Relaxed structures from a DFT study of a free-standing (001) film of 8 cation layers cut from monoclinic (P21/c) HfO2; with 2 H2O taken up on each face per 26 Å² cell

They can include metastable forms, forms that only their symmetry keeps from distorting, and reference structures, such as a clean host or a free molecule. Many lattices were held, and may come from another functional. Learned potentials proposed many of the starting structures, and made any amorphous part.

A film (8 H, 16 Hf and 36 O atoms), relaxed in r2SCAN+rVV10:
60
Lattice="5.0868 0 0 0 5.1829 0 0 0 36.6" pbc="T T F"
O 2.207 1.162 7.023
H 1.241 1.283 7.132
H 2.615 2.047 7.077
H 4.236 3.953 7.051
O 3.8 3.731 7.88
O 4.643 1.188 8.161
H 0.56 5.106 8.43
O 1.191 4.375 8.694
Hf 3.043 0.251 8.997
Hf 0.025 2.747 9.403
O 1.82 1.783 9.651
O 3.573 3.959 10.398
O 4.068 1.275 10.658
O 0.756 3.415 11.338
Hf 2.491 2.386 11.597
Hf 4.708 4.96 12.036
O 1.36 0.83 12.27
O 3.136 3.843 13.007
O 3.642 1.339 13.223
O 0.339 4.351 13.947
Hf 2.083 0.217 14.192
Hf 4.277 2.803 14.626
O 0.935 1.763 14.867
O 2.712 3.931 15.604
O 3.221 1.251 15.81
O 4.996 3.415 16.547
Hf 1.654 2.375 16.787
Hf 3.853 4.966 17.221
O 0.511 0.823 17.459
O 2.286 3.842 18.2
O 2.796 1.34 18.4
O 4.571 4.359 19.141
Hf 1.23 0.215 19.379
Hf 3.427 2.806 19.814
O 0.086 1.767 20.053
O 1.861 3.931 20.79
O 2.37 1.251 20.996
O 4.148 3.418 21.733
Hf 0.805 2.378 21.974
Hf 2.999 4.964 22.408
O 4.743 0.83 22.653
O 1.44 3.842 23.377
O 1.946 1.337 23.594
O 3.722 4.351 24.33
Hf 0.374 0.221 24.565
Hf 2.591 2.795 25.003
O 4.326 1.765 25.263
O 1.014 3.906 25.942
O 1.509 1.222 26.202
O 3.263 3.398 26.949
Hf 5.058 2.435 27.198
Hf 2.039 4.93 27.604
O 3.891 0.806 27.907
H 4.522 0.076 28.171
O 0.44 3.993 28.439
O 1.282 1.45 28.721
H 0.847 1.228 29.549
H 2.468 3.133 29.522
H 3.841 3.897 29.469
O 2.875 4.018 29.577

A film (8 H, 16 Hf and 36 O atoms), relaxed in r2SCAN+rVV10:
60
Lattice="5.0868 0 0 0 5.1829 0 0 0 36.6" pbc="T T F"
O 2.21 1.161 7.017
H 4.239 3.953 7.046
H 1.244 1.283 7.127
H 2.618 2.046 7.071
O 3.804 3.731 7.875
O 4.646 1.188 8.156
H 0.564 5.106 8.425
O 1.195 4.375 8.69
Hf 3.047 0.251 8.992
Hf 0.029 2.746 9.398
O 1.824 1.783 9.646
O 3.577 3.959 10.393
O 4.073 1.275 10.653
O 0.76 3.413 11.334
Hf 2.495 2.385 11.592
Hf 4.712 4.959 12.031
O 1.365 0.828 12.264
O 3.14 3.843 13.002
O 3.647 1.339 13.217
O 0.343 4.352 13.943
Hf 2.087 0.217 14.187
Hf 4.282 2.803 14.621
O 0.94 1.764 14.861
O 2.716 3.93 15.599
O 3.226 1.25 15.804
O 5 3.412 16.544
Hf 1.66 2.374 16.781
Hf 3.858 4.966 17.216
O 0.518 0.819 17.451
O 2.291 3.841 18.195
O 2.802 1.339 18.394
O 4.575 4.361 19.138
Hf 1.236 0.214 19.373
Hf 3.434 2.805 19.808
O 0.095 1.769 20.044
O 1.868 3.93 20.786
O 2.378 1.249 20.988
O 4.151 3.411 21.73
Hf 0.811 2.373 21.967
Hf 3.009 4.965 22.4
O 4.756 0.819 22.639
O 1.444 3.84 23.374
O 1.953 1.338 23.585
O 3.727 4.356 24.323
Hf 0.387 0.207 24.56
Hf 2.584 2.808 24.995
O 4.336 1.767 25.242
O 1.035 3.924 25.956
O 1.528 1.234 26.184
O 3.292 3.415 26.926
Hf 5.023 2.341 27.176
Hf 2.174 4.996 27.575
O 3.906 0.804 27.848
H 4.844 4.757 28.247
O 0.396 4.008 28.471
O 1.306 1.477 28.729
H 0.813 1.202 29.508
H 2.35 3.071 29.465
H 3.728 3.809 29.583
O 2.766 3.953 29.577

A film (8 H, 16 Hf and 36 O atoms), relaxed in r2SCAN+rVV10:
60
Lattice="5.0868 0 0 0 5.1829 0 0 0 36.6" pbc="T T F"
O 2.317 1.229 7.019
H 1.355 1.372 7.013
H 2.733 2.11 7.132
H 4.271 3.978 7.087
O 3.777 3.703 7.866
O 4.687 1.172 8.125
H 0.24 0.423 8.348
O 1.177 4.377 8.748
Hf 2.909 0.184 9.02
Hf 0.06 2.839 9.419
O 1.791 1.765 9.669
O 3.555 3.946 10.412
O 4.048 1.256 10.639
O 0.747 3.413 11.354
Hf 2.499 2.371 11.6
Hf 4.696 4.973 12.035
O 1.356 0.823 12.272
O 3.13 3.842 13.01
O 3.639 1.339 13.221
O 0.327 4.361 13.957
Hf 2.075 0.214 14.195
Hf 4.273 2.806 14.628
O 0.933 1.77 14.864
O 2.706 3.93 15.607
O 3.216 1.249 15.808
O 4.988 3.409 16.553
Hf 1.65 2.375 16.787
Hf 3.848 4.967 17.221
O 0.51 0.817 17.455
O 2.281 3.841 18.201
O 2.793 1.34 18.399
O 4.564 4.364 19.145
Hf 1.226 0.215 19.379
Hf 3.424 2.806 19.813
O 0.086 1.772 20.047
O 1.858 3.932 20.792
O 2.369 1.251 20.993
O 4.141 3.411 21.736
Hf 0.802 2.375 21.972
Hf 3 4.967 22.405
O 4.748 0.819 22.643
O 1.436 3.841 23.379
O 1.944 1.339 23.59
O 3.718 4.358 24.328
Hf 0.379 0.208 24.565
Hf 2.575 2.809 25
O 4.327 1.768 25.246
O 1.026 3.925 25.961
O 1.52 1.234 26.189
O 3.283 3.415 26.931
Hf 5.015 2.342 27.181
Hf 2.165 4.996 27.58
O 3.898 0.804 27.853
H 4.835 4.757 28.252
O 0.388 4.008 28.475
O 1.298 1.477 28.734
H 0.804 1.202 29.513
H 2.342 3.07 29.468
H 3.72 3.808 29.587
O 2.758 3.952 29.581
